Relaxed point defects in LiFeSnO4 (Imma)

Each is one defect in a periodic cell, named by the atoms that it adds and removes. Nearby atoms may have rearranged, and its site needn't be the most stable one. Unless it was free, the lattice is the bulk crystal's, which may come from another functional.

One O vacancy (Fe16Li16O63Sn16, net moment 2 μB), relaxed in r2SCAN+U:
111
Lattice="-11.9741 0 0 -5.9871 6.2272 8.6376 11.9741 0 -17.2752" pbc="T T T"
Sn 5.987 0.002 -17.251
O 5.987 0.173 -15.207
Fe 4.491 1.57 -15.088
Fe 7.483 1.57 -15.088
O 2.968 0.166 -14.998
O 9.006 0.166 -14.998
Sn -2.965 0.011 -12.951
Sn 2.965 0.011 -12.951
O 4.382 1.541 -13.025
O 7.592 1.541 -13.025
O -1.614 1.559 -12.963
O 1.614 1.559 -12.963
Sn -2.974 3.096 -12.956
Sn 2.974 3.096 -12.956
Li 5.987 1.528 -11.842
Li 0 1.558 -11.827
O -2.997 3.286 -10.888
O 2.997 3.286 -10.888
Fe 4.475 4.623 -10.845
Fe 7.499 4.623 -10.845
Fe -1.493 4.675 -10.787
Fe 1.493 4.675 -10.787
O 0 3.294 -10.676
O 5.987 3.283 -10.652
Li -2.989 1.552 -9.757
Li 2.989 1.552 -9.757
O -4.636 4.748 -8.705
O -1.386 4.672 -8.713
O 1.386 4.672 -8.713
O 4.636 4.748 -8.705
Sn 5.987 0.015 -8.637
Sn 0 3.118 -8.628
Sn -5.987 3.152 -8.599
O -4.607 1.586 -8.535
O -1.384 1.557 -8.544
O 1.384 1.557 -8.544
O 4.607 1.586 -8.535
Li -2.986 4.713 -7.499
Li 2.986 4.713 -7.499
O -5.987 0.171 -6.585
O 0 0.172 -6.581
O -5.987 2.939 -6.557
O 0 2.943 -6.576
Fe -4.477 1.542 -6.475
Fe 4.477 1.542 -6.475
Fe -1.496 1.559 -6.479
Fe 1.496 1.559 -6.479
O -2.994 0.172 -6.366
O 2.994 0.172 -6.366
O -2.996 2.943 -6.364
O 2.996 2.943 -6.364
Li 0 4.7 -5.426
Li -5.987 4.179 -5.1
O -7.596 1.562 -4.399
O -4.378 1.562 -4.399
O -1.608 1.55 -4.411
O 1.608 1.55 -4.411
Sn -2.974 3.111 -4.308
Sn 2.974 3.111 -4.308
O -7.591 4.646 -4.211
O -4.383 4.646 -4.211
O -1.618 4.679 -4.224
O 1.618 4.679 -4.224
Li 0 1.581 -3.268
Li -5.987 1.521 -3.165
O -8.988 3.276 -2.257
O -2.986 3.276 -2.257
O -8.978 6.042 -2.253
O -2.997 6.042 -2.253
Fe -10.476 4.68 -2.157
Fe -1.498 4.68 -2.157
O 0 3.297 -2.059
Fe -7.493 4.662 -2.13
Fe -4.482 4.662 -2.13
O -5.987 3.275 -2.045
O -5.987 6.041 -2.041
O 0 6.066 -2.043
Li -8.955 1.549 -1.132
Li -3.019 1.549 -1.132
Sn 0 0.068 -0.284
O -10.589 4.679 -0.081
O -7.37 4.666 -0.077
O -4.605 4.666 -0.077
O -1.385 4.679 -0.081
O -10.614 1.525 -0.012
O -1.36 1.525 -0.012
Sn -5.987 3.105 0.014
Sn 0 3.125 -0.003
Sn -5.987 6.225 0.005
O -7.374 1.553 0.097
O -4.6 1.553 0.097
Li -8.961 4.659 1.142
Li -3.014 4.659 1.142
O -11.974 2.878 2.017
Fe -10.405 1.625 2.116
Fe -1.569 1.625 2.116
O -5.987 2.94 2.06
O -8.876 3.014 2.293
O -3.098 3.014 2.293
Li -11.974 4.637 3.203
Li -5.987 4.651 3.197
Sn -14.966 6.22 4.323
Sn -8.983 6.22 4.323
O -13.575 4.674 4.421
O -10.373 4.674 4.421
O -7.603 4.659 4.412
O -4.371 4.659 4.412
O -14.975 6.048 6.375
O -8.973 6.048 6.375
O -5.987 6.024 6.392
O -11.974 6.059 6.603
